Relaxed surfaces of CaAgInTl (Pmma)

Miller indices refer to the conventional cell with roughly a = 7.7 Å, b = 4.6 Å, c = 11.1 Å. A slab's termination, or an adsorbate's site, needn't be the most stable one. Unless it was free, the lattice is the bulk crystal's, which may come from another functional.

A (001) slab (4 Ag, 4 Ca, 4 In and 4 Tl atoms), relaxed in RPBE:
16
Lattice="4.782 0 0 0 7.9765 0 0 0 24.6116" pbc="T T F"
Ca 0 1.994 7.923
Tl 2.391 4.37 8.036
Tl 2.391 7.594 8.036
Ag 0 5.982 9.118
Ag 2.391 1.994 10.117
In 0 0.401 10.835
In 0 3.587 10.835
Ca 2.391 5.982 11.419
Ca 2.391 1.994 13.193
In 0 4.389 13.777
In 0 7.576 13.777
Ag 2.391 5.982 14.495
Ag 0 1.994 15.494
Tl 2.391 0.382 16.575
Tl 2.391 3.606 16.575
Ca 0 5.982 16.688

A (001) slab with H added as an adsorbate (8 Ag, 8 Ca, 1 H, 8 In and 8 Tl atoms), relaxed in RPBE with the first 18 atoms held:
33
Lattice="4.782 7.9765 0 -4.782 7.9765 0 0 0 24.6116" pbc="T T F"
Ca 0 1.994 6.673
Ca 0 9.971 6.673
Tl -2.391 4.37 6.786
Tl 2.391 4.37 6.786
Tl -2.391 7.594 6.786
Tl 2.391 7.594 6.786
Ag 0 5.982 7.868
Ag 0 13.959 7.868
Ag -2.391 9.971 8.867
Ag 2.391 9.971 8.867
In 0 0.401 9.585
In 0 3.587 9.585
In 0 8.377 9.585
In 0 11.564 9.585
Ca -2.391 5.982 10.169
Ca 2.391 5.982 10.169
Ca -2.391 9.971 11.943
Ca 2.391 9.971 11.943
In -0.01 4.418 12.56
In -0.01 7.546 12.56
In 0.01 12.395 12.56
In 0.01 15.523 12.56
Ag 2.391 5.982 13.22
Ag -2.391 5.982 13.28
Ag 0 1.994 14.195
Ag 0 9.971 14.195
Tl 2.391 8.489 15.127
Tl -2.391 11.452 15.127
Tl -2.391 8.206 15.334
Tl 2.391 11.736 15.334
Ca 0.462 5.982 15.763
Ca -0.462 13.959 15.763
H 2.391 5.982 16.973

A (001) slab with H added as an adsorbate (8 Ag, 8 Ca, 1 H, 8 In and 8 Tl atoms), relaxed in RPBE with the first 18 atoms held:
33
Lattice="4.782 7.9765 0 -4.782 7.9765 0 0 0 24.6116" pbc="T T F"
Ca 0 1.994 6.673
Ca 0 9.971 6.673
Tl -2.391 4.37 6.786
Tl 2.391 4.37 6.786
Tl -2.391 7.594 6.786
Tl 2.391 7.594 6.786
Ag 0 5.982 7.868
Ag 0 13.959 7.868
Ag -2.391 9.971 8.867
Ag 2.391 9.971 8.867
In 0 0.401 9.585
In 0 3.587 9.585
In 0 8.377 9.585
In 0 11.564 9.585
Ca -2.391 5.982 10.169
Ca 2.391 5.982 10.169
Ca -2.391 9.971 11.943
Ca 2.391 9.971 11.943
In 0.016 7.58 12.517
In 0.013 12.467 12.518
In -0.004 15.61 12.452
In -0.001 4.355 12.575
Ag 2.408 6.074 13.241
Ag -2.388 6.132 13.272
Ag -0.025 10.069 14.126
Ag -0.001 1.92 14.38
Tl -2.279 11.708 15.2
Tl 2.288 11.713 15.207
Tl 2.17 8.457 15.337
Ca 0.019 5.921 15.445
Ca 0.02 14.407 15.432
Tl -2.076 8.46 15.603
H 0.412 0.737 15.812

A (001) slab with H added as an adsorbate (8 Ag, 8 Ca, 1 H, 8 In and 8 Tl atoms), relaxed in RPBE with the first 18 atoms held:
33
Lattice="4.782 7.9765 0 -4.782 7.9765 0 0 0 24.6116" pbc="T T F"
Ca 0 1.994 6.673
Ca 0 9.971 6.673
Tl -2.391 4.37 6.786
Tl 2.391 4.37 6.786
Tl -2.391 7.594 6.786
Tl 2.391 7.594 6.786
Ag 0 5.982 7.868
Ag 0 13.959 7.868
Ag -2.391 9.971 8.867
Ag 2.391 9.971 8.867
In 0 0.401 9.585
In 0 3.587 9.585
In 0 8.377 9.585
In 0 11.564 9.585
Ca -2.391 5.982 10.169
Ca 2.391 5.982 10.169
Ca -2.391 9.971 11.943
Ca 2.391 9.971 11.943
In -0.008 4.427 12.535
In 0.008 12.434 12.507
In -0.024 15.563 12.462
In -0.002 7.6 12.553
Ag 2.374 6.022 13.238
Ag -2.38 6.078 13.28
Ag -0.011 2.024 14.197
Ag 0.002 10.036 14.165
Tl -2.333 11.63 15.246
Tl 2.364 11.666 15.238
Tl 2.361 8.421 15.283
Ca -0.018 14.077 15.41
Ca 0.041 5.992 15.545
Tl -2.362 8.363 15.466
H -0.649 7.768 16.603

A (001) slab (8 Ag, 8 Ca, 8 In and 8 Tl atoms), relaxed in RPBE with the first 18 atoms held:
32
Lattice="4.782 7.9765 0 -4.782 7.9765 0 0 0 24.6116" pbc="T T F"
Ca 0 1.994 6.673
Ca 0 9.971 6.673
Tl -2.391 4.37 6.786
Tl 2.391 4.37 6.786
Tl -2.391 7.594 6.786
Tl 2.391 7.594 6.786
Ag 0 5.982 7.868
Ag 0 13.959 7.868
Ag -2.391 9.971 8.867
Ag 2.391 9.971 8.867
In 0 0.401 9.585
In 0 3.587 9.585
In 0 8.377 9.585
In 0 11.564 9.585
Ca -2.391 5.982 10.169
Ca 2.391 5.982 10.169
Ca -2.391 9.971 11.943
Ca 2.391 9.971 11.943
In -0.001 4.386 12.521
In 0.001 7.572 12.521
In 0 12.364 12.522
In -0.001 15.552 12.52
Ag -2.392 5.983 13.234
Ag 2.391 5.98 13.236
Ag 0.002 1.993 14.243
Ag 0.001 9.967 14.241
Tl -2.39 8.358 15.286
Tl 2.39 8.359 15.281
Tl -2.386 11.581 15.284
Tl 2.388 11.583 15.286
Ca 0.002 5.978 15.43
Ca -0.002 13.967 15.429

A (001) slab with CO added as an adsorbate (8 Ag, 1 C, 8 Ca, 8 In, 1 O and 8 Tl atoms), relaxed in RPBE with the first 18 atoms held:
34
Lattice="4.782 7.9765 0 -4.782 7.9765 0 0 0 24.6116" pbc="T T F"
Ca 0 1.994 6.673
Ca 0 9.971 6.673
Tl -2.391 4.37 6.786
Tl 2.391 4.37 6.786
Tl -2.391 7.594 6.786
Tl 2.391 7.594 6.786
Ag 0 5.982 7.868
Ag 0 13.959 7.868
Ag -2.391 9.971 8.867
Ag 2.391 9.971 8.867
In 0 0.401 9.585
In 0 3.587 9.585
In 0 8.377 9.585
In 0 11.564 9.585
Ca -2.391 5.982 10.169
Ca 2.391 5.982 10.169
Ca -2.391 9.971 11.943
Ca 2.391 9.971 11.943
In -0.005 4.391 12.548
In -0.005 7.566 12.546
In 0.021 12.377 12.531
In 0.021 15.536 12.53
Ag 2.408 5.977 13.229
Ag -2.375 5.978 13.261
Ag -0.02 1.96 14.231
Ag -0.022 9.997 14.227
Tl 2.341 8.391 15.13
Tl -2.435 11.539 15.138
Tl -2.363 8.296 15.316
Tl 2.411 11.634 15.318
Ca -0.085 13.96 15.544
Ca 0.195 5.975 15.608
C 2.237 5.983 17.108
O 3.277 5.985 17.695

A (001) slab with CO added as an adsorbate (8 Ag, 1 C, 8 Ca, 8 In, 1 O and 8 Tl atoms), relaxed in RPBE with the first 18 atoms held:
34
Lattice="4.782 7.9765 0 -4.782 7.9765 0 0 0 24.6116" pbc="T T F"
Ca 0 1.994 6.673
Ca 0 9.971 6.673
Tl -2.391 4.37 6.786
Tl 2.391 4.37 6.786
Tl -2.391 7.594 6.786
Tl 2.391 7.594 6.786
Ag 0 5.982 7.868
Ag 0 13.959 7.868
Ag -2.391 9.971 8.867
Ag 2.391 9.971 8.867
In 0 0.401 9.585
In 0 3.587 9.585
In 0 8.377 9.585
In 0 11.564 9.585
Ca -2.391 5.982 10.169
Ca 2.391 5.982 10.169
Ca -2.391 9.971 11.943
Ca 2.391 9.971 11.943
In 0 4.389 12.521
In 0 7.567 12.523
In 0 12.372 12.52
In 0 15.543 12.521
Ag -2.394 5.974 13.245
Ag 2.394 5.974 13.245
Ag 0 1.985 14.234
Ag 0 9.979 14.223
Tl -2.382 8.344 15.267
Tl 2.382 8.344 15.267
Tl -2.391 11.569 15.291
Tl 2.391 11.569 15.291
Ca 0 5.966 15.436
Ca 0 13.928 15.488
C 0 12.823 17.847
O 0 12.295 18.87
